Relaxed structures: amorphous SiO2/HfO2 with an oxide layer of 50% Ta and 50% Zr

Each slab has the added oxide between SiO2 below and HfO2 above. Learned potentials melted, quenched and relaxed it. DFT then relaxed only its middle, for up to 12 steps.

A slab (Hf24O114Si24Ta4Zr4), relaxed in r2SCAN:
170
Lattice="10.5 0 0 0 10.5 0 0 0 30" pbc="T T F"
O 3.696 0.195 5.484
O 1.957 2.213 5.522
O 0.95 10.071 5.571
O 6.264 9.827 5.685
Si 2.177 0.62 5.945
O 9.173 5.46 5.948
O 7.103 7.134 5.858
O 8.821 9.131 5.867
O 6.562 4.452 5.952
O 1.336 4.87 6.038
O 0.394 7.495 6.199
Si 5.102 0.3 6.341
O 3.919 3.954 6.297
Si 7.304 8.705 6.313
Si 2.313 3.588 6.388
Si 7.601 5.665 6.395
Si 10.387 9.056 6.355
O 5.554 1.892 6.461
Si 0.138 5.901 6.549
Si 5.445 3.518 6.755
O 2.238 0.575 7.553
O 4.855 10.169 7.825
O 2.057 3.175 7.936
O 6.982 8.707 7.926
O 10.259 9.547 7.898
O 7.612 5.646 8.017
O 0.058 5.784 8.164
O 5.776 3.847 8.345
Si 1.889 1.726 8.62
O 4.657 7.613 8.73
Si 5.565 8.991 8.691
O 0.335 1.472 9.017
O 2.334 6.197 8.98
Si 6.919 4.729 9.149
Si 10.296 10.442 9.227
O 8.807 0.587 9.633
Si 0.81 5.975 9.566
O 7.858 3.416 9.727
Si 3.483 7.056 9.735
O 2.938 1.511 9.798
O 5.955 9.559 10.188
O 6.355 5.642 10.315
Si 8.43 2.025 10.448
O 2.858 8.418 10.375
O 0.507 7.311 10.451
O 0.594 9.85 10.454
O 0.304 4.833 10.593
O 3.789 6.008 10.936
Si 1.372 8.565 11.009
O 7.273 1.241 11.337
Si 2.935 1.995 11.323
O 9.667 2.571 11.404
Si 6.872 10.144 11.412
O 1.863 3.169 11.527
O 4.481 2.388 11.599
O 8.072 9.051 11.704
Si 0.336 3.682 11.752
Si 6.566 5.646 11.925
O 7.956 6.372 12.132
O 2.408 0.825 12.277
O 6.519 4.083 12.384
Si 3.917 5.869 12.547
O 1.505 8.768 12.605
O 5.426 6.485 12.739
Si 8.394 7.816 12.719
Si 5.175 3.25 12.772
O 6.015 10.169 12.827
O 4.053 4.363 13.131
O 9.898 7.459 13.104
O 0.243 4.126 13.336
O 2.636 6.478 13.254
Zr 1.7 10.452 13.82
O 10.007 10.243 13.928
O 5.518 2.273 14.003
Zr 0.991 7.074 14.116
O 7.544 8.072 14.083
O 3.761 0.062 14.448
Ta 5.554 0.406 14.489
O 0.782 1.544 14.985
O 1.847 8.709 15.092
O 7.577 0.927 15.244
Zr 0.711 3.616 15.341
Ta 9.492 0.768 15.366
O 2.634 3.237 15.41
O 1.071 5.715 15.679
O 9.372 7.623 15.901
Ta 7.408 7.908 15.942
O 6.093 9.394 15.851
O 9.163 2.684 16.143
O 6.477 6.373 16.138
O 3.6 7.067 16.308
O 5.269 1.323 16.385
Si 2.716 8.409 16.445
Hf 3.962 2.925 16.781
O 9.852 10.101 16.781
O 5.831 3.84 16.859
Zr 7.196 2.416 16.975
O 3.383 9.714 17.047
O 1.465 7.981 17.424
O 0.855 3.864 17.488
O 3.554 4.717 17.615
Hf 5.027 6.13 17.597
Ta 9.991 8.344 17.643
Hf 1.812 5.79 17.69
Hf 5.219 10.091 17.666
O 8.063 8.132 17.907
O 5.634 8.128 18.124
O 6.881 0.788 18.198
O 10.319 6.491 18.333
O 3.462 1.907 18.413
O 0.051 1.366 18.768
O 3.398 6.886 18.841
O 6.472 5.796 19.15
O 7.301 3.113 19.177
Hf 0.447 3.23 19.336
O 10.128 9.003 19.447
O 4.547 10.014 19.612
O 1.475 4.991 19.675
Hf 6.972 7.929 19.753
O 9.461 4.44 20.099
Hf 3.442 1.133 20.206
Hf 7.096 1.142 20.213
Hf 3.412 8.272 20.208
O 7.482 9.715 20.188
Hf 0.175 0.223 20.308
Hf 0.063 6.298 20.308
O 2.1 10.024 20.261
Hf 7.505 4.69 20.361
O 1.614 2.081 20.74
O 8.532 6.844 20.692
O 5.267 1.9 20.823
O 5.24 7.637 20.839
O 8.909 1.669 20.851
O 1.668 7.406 20.86
O 3.493 0.621 22.442
O 6.998 0.621 22.442
O 10.496 0.62 22.443
O 3.501 5.872 22.442
O 7.002 5.871 22.438
O 10.498 5.87 22.441
O 0.001 3.149 22.64
O 3.502 3.148 22.642
O 7.003 3.15 22.639
O 0.001 8.398 22.636
O 3.501 8.4 22.636
O 6.999 8.399 22.633
Hf 1.75 2.037 22.927
Hf 5.253 2.038 22.926
Hf 8.751 2.036 22.928
Hf 1.751 7.287 22.923
Hf 5.25 7.287 22.921
Hf 8.75 7.287 22.921
Hf 0.001 4.622 24.028
Hf 3.502 4.622 24.028
Hf 7.003 4.626 24.026
Hf 3.499 9.874 24.026
Hf 6.999 9.871 24.025
Hf 10.499 9.873 24.026
O 1.748 0.668 24.4
O 5.247 0.669 24.398
O 8.749 0.669 24.403
O 1.751 5.918 24.396
O 5.253 5.919 24.395
O 8.75 5.922 24.399
O 1.749 8.727 24.448
O 5.25 8.727 24.449
O 8.748 8.728 24.445
O 1.75 3.476 24.456
O 5.254 3.479 24.453
O 8.752 3.48 24.453

A slab (Hf24O114Si24Ta4Zr4), relaxed in r2SCAN:
170
Lattice="10.5 0 0 0 10.5 0 0 0 30" pbc="T T F"
O 6.327 1.685 5.544
O 8.274 3.358 5.463
O 5.627 4.313 5.778
O 10.084 5.055 5.872
O 4.597 10.316 5.904
O 1.891 0.118 6.003
Si 6.782 3.162 6.035
O 0.167 2.249 6.177
Si 9.652 3.538 6.319
O 1.067 7.062 6.325
O 9.02 7.674 6.344
O 9.786 10.264 6.304
O 7.184 9.766 6.406
Si 5.993 0.391 6.472
O 3.271 8.268 6.544
O 3.303 5.57 6.619
Si 3.222 9.884 6.624
Si 0.534 0.724 6.706
Si 10.114 6.482 6.682
Si 8.67 9.215 6.835
Si 4.653 4.762 7.044
Si 2.508 6.942 7.036
O 6.888 3.154 7.663
O 4.352 3.371 7.88
O 9.363 3.619 7.902
O 5.704 0.952 7.996
O 5.41 5.811 8.01
O 3.261 10.345 8.176
O 0.81 0.624 8.336
O 9.987 6.098 8.274
Si 5.638 2.513 8.469
O 8.748 9.251 8.456
O 2.224 7.022 8.629
Si 9.175 4.836 8.941
O 6.569 7.898 8.954
Si 2.168 0.381 9.226
O 7.698 5.417 9.205
Si 6.348 6.304 9.21
Si 7.731 8.821 9.646
O 2.787 1.58 10.046
O 5.847 2.755 10.05
O 1.844 9.467 10.03
Si 2.013 7.837 10.074
O 9.99 4.457 10.271
O 6.999 9.981 10.517
O 5.547 6.112 10.581
O 8.621 8.014 10.723
O 0.671 7.291 10.861
O 3.328 7.522 11
O 3.255 4.945 11.498
Si 4.2 6.23 11.467
Si 2.856 1.752 11.642
Si 5.788 2.727 11.665
Si 9.762 7.401 11.655
Si 9.919 4.531 11.877
O 4.211 2.532 12.081
O 1.613 2.665 12.06
Si 6.668 10.319 12.077
O 6.585 1.437 12.211
O 9.148 5.963 12.189
O 2.894 0.327 12.356
O 9.406 3.113 12.387
O 6.307 4.059 12.436
O 5.247 9.684 12.56
O 0.719 4.947 12.846
O 4.814 6.234 13.018
O 7.817 9.752 13.041
O 9.951 8.195 13.082
O 10.249 0.311 13.201
Zr 2.635 4.202 13.314
Si 3.916 10.108 13.396
Si 5.671 4.986 13.646
Zr 0.204 2.186 13.656
Si 9.296 9.602 13.682
O 2.989 8.902 13.977
O 4.576 3.947 14.32
O 2.209 2.567 14.466
O 4.294 0.537 14.663
Zr 0.02 5.925 14.732
O 9.805 3.904 14.78
O 6.586 5.461 14.842
O 2.097 5.258 14.995
O 9.162 9.56 15.3
O 8.799 6.738 15.377
O 10.058 1.586 15.529
Zr 4.328 2.336 15.579
O 1.064 7.473 15.63
Ta 2.27 8.818 15.729
O 1.141 10.207 16.297
Ta 7.57 5.916 16.481
Ta 9.634 3.238 16.589
O 3.803 8.371 16.634
O 10.494 5.187 16.704
Ta 9.768 0.085 16.842
O 7.787 4.036 16.844
O 3.416 3.484 16.947
O 5.652 2.148 16.991
Hf 1.958 4.91 17.017
O 8.498 1.607 17.249
O 0.88 2.947 17.264
O 6.366 7.074 17.334
O 8.605 6.269 18.196
O 2.621 6.407 18.175
O 8.861 9.372 18.178
O 0.1 0.637 18.546
Hf 7.138 2.661 18.558
O 5.689 4.281 18.627
Hf 3.872 8.083 18.642
O 2.287 9.146 18.675
O 9.328 3.536 18.765
Hf 7.527 7.959 18.824
O 5.756 9.068 18.796
Hf 4.011 3.024 18.879
O 2.149 4.13 19.017
O 2.6 1.607 19.327
Hf 0.712 2.601 19.342
O 5.382 1.713 19.516
O 7.727 1.126 19.804
O 0.327 6.429 20.044
Hf 9.182 5.25 20.055
Hf 2.11 5.695 20.244
O 4.111 6.674 20.191
Hf 2.028 10.365 20.208
Hf 5.922 10.459 20.246
Hf 9.391 10.46 20.182
Hf 5.734 5.352 20.32
O 7.365 6.577 20.315
O 7.414 3.971 20.575
O 7.607 9.217 20.635
O 3.977 9.568 20.624
O 4.061 4.019 20.693
O 0.412 9.187 20.712
O 0.379 1.28 20.812
O 0.396 4.042 20.758
O 2.219 5.162 22.334
O 5.721 5.166 22.336
O 9.212 5.167 22.337
O 2.219 10.411 22.33
O 5.72 10.415 22.331
O 9.211 10.415 22.331
O 2.222 2.636 22.525
O 5.724 2.638 22.531
O 9.222 2.639 22.529
O 2.222 7.885 22.527
O 5.722 7.888 22.531
O 9.22 7.888 22.529
Hf 0.472 3.751 22.817
Hf 3.972 3.751 22.817
Hf 7.472 3.756 22.82
Hf 0.472 9 22.813
Hf 3.973 9 22.814
Hf 7.471 9.005 22.817
Hf 2.222 1.164 23.913
Hf 5.723 1.165 23.916
Hf 9.221 1.166 23.915
Hf 2.222 6.415 23.917
Hf 5.723 6.416 23.921
Hf 9.22 6.417 23.92
O 0.473 2.311 24.342
O 3.971 2.311 24.343
O 7.473 2.313 24.343
O 0.47 5.121 24.288
O 3.972 5.12 24.29
O 7.469 5.122 24.298
O 0.472 7.563 24.343
O 3.971 7.563 24.344
O 7.473 7.564 24.345
O 0.469 10.37 24.282
O 3.971 10.37 24.285
O 7.47 10.372 24.293

A slab (Hf24O114Si24Ta4Zr4), relaxed in r2SCAN:
170
Lattice="10.5 0 0 0 10.5 0 0 0 30" pbc="T T F"
O 10.432 10.447 5.277
O 2.629 0.649 5.378
O 0.204 5.222 5.375
O 7.85 9.579 5.4
O 2.8 4.302 5.495
O 0.784 2.546 5.555
O 5.471 4.987 5.607
O 8.093 5.905 5.566
O 9.876 7.841 5.729
O 6.049 7.687 5.759
O 5.212 10.276 5.774
Si 1.084 0.961 5.859
Si 1.238 4.073 5.956
Si 9.383 9.387 5.97
O 4.524 2.376 6.09
Si 6.55 6.152 6.073
Si 9.622 6.257 6.075
Si 4.026 0.804 6.246
Si 4.257 4.004 6.19
Si 6.425 9.243 6.158
O 1.032 0.646 7.446
O 1.184 4.244 7.568
O 9.28 9.691 7.575
O 4.113 4.438 7.747
O 6.723 6.075 7.667
O 9.85 6.064 7.694
O 3.598 0.367 7.78
O 6.734 9.429 7.76
Si 8.024 10.09 8.524
Si 2.177 0.593 8.568
O 7.815 1.216 8.614
Si 0.467 5.274 8.588
O 5.628 2.714 8.894
O 1.549 6.361 9.117
Si 4.689 3.999 9.172
O 2.078 2.015 9.298
Si 6.656 6.198 9.309
Si 6.894 2.051 9.659
O 2.044 9.976 9.731
O 0.003 4.344 9.797
O 5.582 5.129 9.832
O 6.051 7.581 9.917
O 8.078 9.484 10.011
O 8.001 5.748 10.142
O 3.548 3.82 10.305
O 7.85 3.128 10.378
Si 1.993 6.757 10.623
O 6.187 1.074 10.717
Si 2.651 2.54 10.695
O 3.551 7.135 10.665
Si 4.921 7.926 11.036
O 10.29 10.2 11.001
O 1.093 7.986 11.133
O 4.644 9.519 11.061
Si 1.268 9.588 11.104
Si 8.117 4.494 11.211
Si 0.503 4.323 11.35
O 3.6 1.44 11.366
Si 8.818 9.691 11.428
Si 4.928 0.526 11.543
O 1.417 3.001 11.648
O 1.535 5.542 11.587
O 9.548 4.443 12.042
O 8.689 8.257 12.251
O 8.249 0.318 12.436
O 7.054 4.571 12.42
O 5.381 7.506 12.541
O 1.901 9.959 12.55
O 5.295 0.632 13.097
O 3.059 7.891 13.731
O 10.146 9.679 13.867
Si 4.567 7.378 13.965
O 10.165 2.013 14.085
Ta 8.884 8.025 14.124
Ta 8.912 0.719 14.229
O 5.201 3.125 14.218
Ta 1.538 9.018 14.218
Zr 6.643 4.854 14.298
O 1.714 5.198 14.264
O 4.733 5.763 14.336
Si 5.625 1.556 14.377
O 7.815 6.551 14.437
Zr 3.23 4.025 14.522
O 7.235 1.551 14.631
O 2.246 2.309 14.688
O 0.168 7.482 14.721
O 5.291 8.224 15.134
O 7.892 9.352 15.077
O 1.749 10.314 15.409
O 4.944 0.757 15.595
O 7.627 4.115 15.816
Ta 0.847 1.919 15.853
Zr 1.194 5.912 16.025
O 9.662 0.694 16.15
O 0.186 3.695 16.291
O 2.448 7.423 16.25
Zr 5.948 9.694 16.278
O 3.042 4.294 16.392
O 9.801 6.149 17.115
Hf 8.912 4.248 17.29
O 1.711 1.613 17.497
O 6.708 0.875 17.729
O 7.218 8.836 17.831
O 4.542 9.365 17.756
Hf 8.668 0.301 17.949
O 9.033 2.329 18.033
O 4.543 5.811 18.044
O 9.76 9.042 18.005
O 1.944 5.756 18.057
O 4.251 2.212 18.201
Hf 3.221 7.513 18.157
O 2.032 9.245 18.169
O 7.543 5.554 18.326
Hf 3.524 4.086 18.372
Hf 8.636 7.36 18.403
Hf 3.158 0.469 18.472
O 10.007 4.312 19.245
Hf 6.007 1.995 19.487
Hf 5.945 9.233 19.536
O 9.938 0.49 19.596
O 5.256 3.957 19.637
Hf 5.947 5.866 19.575
O 4.791 7.601 19.639
Hf 0.62 9.234 19.556
Hf 0.834 5.685 19.696
O 10.057 7.307 19.81
O 4.761 0.394 19.859
Hf 9.621 2.491 20.001
O 2.276 4.083 20
O 2.084 7.446 19.987
O 2.021 0.321 20.134
O 7.361 0.261 20.06
O 7.392 7.501 20.105
O 7.792 2.918 20.237
O 0.598 2.296 21.646
O 6.035 9.15 21.605
O 0.89 5.624 21.731
O 6.029 5.845 21.66
O 0.771 9.086 21.729
O 3.318 9.15 21.805
O 6.13 2.184 21.862
O 3.395 5.688 21.864
O 3.335 2.032 21.951
Hf 7.322 0.345 22.098
Hf 2.495 3.896 22.092
Hf 2.288 7.35 22.111
Hf 2.206 0.346 22.175
O 8.59 5.388 22.154
Hf 7.531 7.215 22.282
O 8.566 9.24 22.325
O 8.641 1.756 22.75
Hf 7.442 3.693 23.24
Hf 4.805 9.123 23.219
Hf 10.169 5.574 23.338
Hf 4.925 5.824 23.373
Hf 10.227 8.915 23.376
Hf 4.857 1.937 23.472
Hf 10.402 2.236 23.471
O 4.081 3.9 23.543
O 1.165 3.899 23.618
O 6.1 0.159 23.668
O 0.975 7.326 23.68
O 3.662 7.441 23.709
O 6.154 7.652 23.656
O 0.573 0.311 23.824
O 3.55 0.283 23.781
O 9.035 7.266 23.799
O 9.252 3.846 24.18
O 6.613 5.179 24.16
O 6.383 2.627 24.48

A slab (Hf24O114Si24Ta4Zr4), relaxed in r2SCAN:
170
Lattice="10.5 0 0 0 10.5 0 0 0 30" pbc="T T F"
O 8.019 7.15 5.448
O 6.321 9.27 5.553
O 5.318 6.712 5.699
O 4.869 4.063 5.84
O 8.17 0.663 5.903
Si 6.573 7.713 6.026
O 5.598 1.404 6.075
O 0.346 6.641 6.095
Si 6.651 0.181 6.34
O 3.066 2.214 6.253
O 2.818 5.676 6.346
Si 4.449 5.534 6.44
O 0.367 1.914 6.491
Si 9.285 6.987 6.486
Si 4.62 2.615 6.573
O 8.524 3.012 6.672
Si 9.27 1.555 6.768
O 1.88 10.378 6.818
Si 1.857 1.486 7.05
Si 1.638 6.504 7.097
O 9.398 8.479 7.139
O 8.886 5.684 7.369
O 2.342 7.92 7.417
O 6.735 7.722 7.646
Si 8.494 4.187 7.785
O 6.513 10.289 7.938
O 4.791 5.529 8.036
O 9.37 0.597 8.091
Si 1.972 9.331 8.052
O 4.869 2.918 8.174
Si 9.541 9.507 8.395
O 7.057 4.287 8.485
O 2.27 1.735 8.638
O 1.124 5.967 8.563
O 9.59 3.572 8.813
Si 5.484 4.293 8.83
Si 6.81 8.898 8.755
O 0.569 9.319 8.888
O 3.149 9.835 9.044
Si 0.214 4.765 9.408
O 8.319 9.05 9.379
Si 2.806 0.76 9.845
O 5.74 8.542 9.878
O 1.221 3.935 10.371
O 5.22 4.479 10.411
O 9.845 5.621 10.469
O 1.475 0.887 10.803
O 4.062 1.066 10.82
O 7.386 5.867 10.988
O 3.352 8.177 11.081
Si 4.963 8.267 11.249
Si 5.933 5.417 11.527
Si 8.769 5.401 11.642
O 2.456 5.761 11.703
Si 1.798 4.279 11.848
O 5.234 6.792 11.862
Si 2.534 7.331 12.177
Si 1.584 1.481 12.297
O 6.694 1.993 12.293
O 2.55 2.885 12.29
O 8.52 3.894 12.266
O 5.361 9.382 12.313
Zr 5.134 0.8 12.543
O 1.19 8.192 12.475
O 6.098 4.548 12.897
O 9.259 6.301 12.906
O 2.099 0.153 13.113
O 0.302 2.013 13.082
Si 7.202 3.304 13.051
O 0.806 4.555 13.147
O 3.247 7.242 13.645
Si 1.097 9.404 13.579
O 10.013 9.801 13.721
Si 10.229 5.581 13.977
O 7.041 10.218 14.241
O 4.682 1.137 14.435
O 7.093 3.155 14.684
O 4.048 4.857 14.707
O 0.756 6.55 14.732
Hf 0.349 2.901 14.875
O 9.542 4.506 14.918
Ta 2.629 6.077 15.003
O 1.615 9.069 15.058
Ta 8.676 10.131 15.057
O 9.302 1.595 15.211
Hf 5.789 4.481 15.586
O 1.612 1.646 15.765
O 1.8 4.355 15.826
O 8.398 8.285 15.774
O 6.727 6.114 15.925
Zr 5.515 0.154 15.952
O 7.5 0.454 16.526
Hf 1.639 10.418 16.529
O 5.84 8.655 16.611
O 3.167 6.648 16.657
O 3.608 9.878 16.675
O 10.097 9.977 16.738
Zr 8.275 2.31 16.846
Ta 7.325 7.529 17.062
O 9.966 3.38 17.24
O 6.863 3.714 17.195
O 4.638 4.532 17.481
Hf 2.629 4.403 17.615
O 5.281 1.154 17.698
Hf 4.029 8.252 17.722
O 8.38 6.151 18.36
O 1.192 0.307 18.546
O 5.552 6.852 18.488
O 8.138 8.674 18.52
O 8.722 1.25 18.585
O 1.237 5.514 18.59
O 2.378 2.858 18.714
O 2.273 8.167 18.667
Hf 9.762 9.991 18.713
Hf 9.831 4.584 18.815
Ta 6.136 4.483 18.929
O 7.963 3.721 19.382
O 4.767 9.26 19.368
Hf 5.084 0.887 19.607
O 5.325 3.072 19.667
O 10.301 8.347 19.895
Zr 1.489 1.648 20.009
Hf 1.465 7.006 19.999
O 10.375 3.089 20.065
Hf 8.555 7.313 20.131
Hf 8.575 2.074 20.405
Hf 5.196 7.531 20.445
O 6.503 5.61 20.502
O 10.108 5.872 20.541
O 10.122 0.585 20.588
O 3.27 0.828 20.55
O 6.855 0.843 20.561
O 3.316 6.394 20.572
O 6.942 8.104 20.864
O 1.511 4.088 22.218
O 5.006 4.089 22.22
O 8.516 4.092 22.22
O 1.506 9.339 22.213
O 5.016 9.34 22.214
O 8.511 9.341 22.213
O 1.515 1.367 22.401
O 5.009 1.368 22.406
O 8.512 1.367 22.406
O 1.512 6.613 22.411
O 5.011 6.615 22.408
O 8.509 6.616 22.409
Hf 3.261 0.25 22.692
Hf 10.262 0.248 22.693
Hf 6.761 0.25 22.694
Hf 3.261 5.496 22.703
Hf 6.76 5.5 22.7
Hf 10.26 5.497 22.703
Hf 1.513 2.832 23.799
Hf 5.01 2.833 23.801
Hf 8.514 2.833 23.799
Hf 1.511 8.083 23.797
Hf 5.012 8.084 23.797
Hf 8.511 8.087 23.798
O 3.261 1.68 24.226
O 6.761 1.686 24.222
O 10.264 1.683 24.22
O 3.256 4.123 24.177
O 6.761 4.126 24.171
O 10.265 4.125 24.177
O 3.263 6.933 24.229
O 6.759 6.936 24.226
O 10.259 6.936 24.226
O 3.258 9.374 24.16
O 6.763 9.379 24.169
O 10.26 9.377 24.168

A slab (Hf24O114Si24Ta4Zr4), relaxed in r2SCAN:
170
Lattice="10.5 0 0 0 10.5 0 0 0 30" pbc="T T F"
O 5.676 0.878 5.433
O 5.989 3.707 5.565
O 4.788 8.552 5.649
O 7.83 5.786 5.84
O 5.156 6.067 6.195
Si 5.959 2.256 6.315
Si 6.423 5.077 6.341
O -0.001 6.681 6.288
O 2.629 6.923 6.327
Si 5.198 10.013 6.252
Si 4.192 7.309 6.555
O 2.158 2.069 6.709
O 1.403 4.589 6.704
Si 8.938 6.659 6.695
O 8.448 8.192 6.688
O 8.978 0.225 6.923
O 7.445 2.252 6.938
O 3.774 10.405 6.921
Si 1.363 6.176 7.028
O 10.113 2.678 7.231
O 6.44 9.789 7.273
O 4.737 2.256 7.415
Si 1.163 3.161 7.391
Si 3.377 1.341 7.505
Si 8.837 1.728 7.535
Si 8.029 9.513 7.481
O 6.666 4.734 7.935
O 8.926 6.031 8.206
O 4.245 7.67 8.152
O 1.363 6.406 8.655
O 6.693 7.176 8.776
O 1.645 3.34 8.946
Si 7.486 5.762 8.889
O 2.813 1.052 9.002
O 8.643 1.626 9.143
O 8.263 9.516 9.091
Si 5.213 7.354 9.393
Si 2.403 2.28 9.987
Si 8.368 0.317 10.051
Si 0.809 6.505 10.19
O 4.621 6.144 10.27
O 5.455 8.648 10.34
O 7.69 5.467 10.422
O 3.779 2.92 10.523
O 10.265 7.731 10.499
O 0.095 5.118 10.669
O 6.956 0.34 10.863
O 9.593 10.356 11.003
O 2.14 6.561 11.122
O 1.635 1.749 11.332
O 6.149 3.63 11.288
Si 6.429 9.383 11.411
Si 9.507 8.789 11.521
Si 3.638 6.189 11.576
Si 7.391 4.545 11.694
O 7.853 8.564 11.747
Si 4.635 3.402 11.79
O 8.771 3.718 11.931
Si 10.153 4.569 12.114
O 3.874 4.755 12.308
O 4.091 7.343 12.574
O 5.362 9.654 12.621
Si 1.256 2.027 12.905
O 0.711 3.564 12.86
O 10.361 8.749 12.877
O 4.801 2.311 12.971
O 7.099 5.442 12.997
O 10.103 5.642 13.307
Si 4.173 8.767 13.315
O 0.154 0.962 13.496
O 2.669 9.391 13.49
O 7.193 1.237 13.761
O 2.365 2.173 14.076
Si 5.795 2.058 14.22
Ta 0.906 9.523 14.345
Ta 8.799 1.283 14.745
O 9.365 3.079 14.791
O 6.382 3.424 14.833
O 4.787 8.432 14.754
Hf 7.191 5.223 14.914
Zr 0.168 4.657 15.032
O 9.412 9.934 15.072
O 7.206 7.264 15.227
O 5.007 1.203 15.368
O 0.568 8.018 15.376
O 2.138 5.368 15.489
O 9.101 5.696 15.72
O 5.311 5.803 15.678
O 1.548 0.168 15.767
Zr 9.033 7.989 15.878
Zr 2.496 1.892 16.053
Ta 5.604 7.841 16.324
O 7.948 1.293 16.37
O 0.956 3.144 16.53
O 3.898 3.432 16.635
Ta 3.628 5.325 16.579
O 7.259 9.133 16.732
Zr 6.133 0.512 16.982
O 4.677 9.491 17.022
O 3.852 7.155 17.141
O 9.43 7.798 17.784
O 5.653 1.943 18.315
O 5.333 4.917 18.345
O 6.043 7.505 18.306
O 2.564 2.085 18.38
O 2.546 4.828 18.398
O 9.713 4.566 18.467
Hf 0.838 3.518 18.62
O 2.278 9.923 18.591
O 9.391 10.064 18.698
Hf 4.233 3.283 18.843
Hf 3.952 8.617 18.827
O 2.222 7.515 18.939
Hf 7.734 8.72 18.88
O 6.155 10.05 18.851
Hf 0.548 8.678 18.994
O 0.481 1.92 19.831
O 7.807 7.024 19.948
Hf 5.975 5.923 19.961
Hf 2.409 0.747 20.08
Hf 9.315 5.636 20.118
Hf 9.32 0.804 20.249
Hf 5.98 0.936 20.247
O 7.706 1.878 20.174
Hf 2.504 5.977 20.19
O 4.297 7.098 20.229
O 0.144 7.181 20.194
O 4.154 1.92 20.409
O 0.84 4.592 20.52
O 4.049 9.858 20.52
O 4.088 4.571 20.574
O 7.558 4.651 20.629
O 0.684 9.912 20.633
O 7.743 9.781 20.679
O 2.402 0.489 22.262
O 5.902 0.493 22.263
O 9.395 0.494 22.263
O 2.403 5.739 22.261
O 5.901 5.742 22.261
O 9.394 5.743 22.262
O 2.407 3.213 22.453
O 5.907 3.216 22.459
O 9.406 3.217 22.459
O 2.408 8.464 22.455
O 5.908 8.466 22.459
O 9.405 8.468 22.459
Hf 0.657 4.33 22.745
Hf 4.157 4.331 22.746
Hf 7.655 4.333 22.748
Hf 0.657 9.58 22.746
Hf 4.158 9.58 22.747
Hf 7.655 9.583 22.75
Hf 2.407 1.744 23.846
Hf 5.907 1.745 23.849
Hf 9.406 1.747 23.848
Hf 2.407 6.993 23.844
Hf 5.907 6.993 23.848
Hf 9.406 6.996 23.847
O 0.653 0.451 24.216
O 4.157 0.45 24.218
O 7.652 0.454 24.223
O 0.653 5.701 24.214
O 4.156 5.699 24.217
O 7.652 5.703 24.221
O 0.659 2.892 24.272
O 4.155 2.892 24.273
O 7.658 2.895 24.274
O 0.659 8.141 24.271
O 4.156 8.142 24.273
O 7.658 8.145 24.275
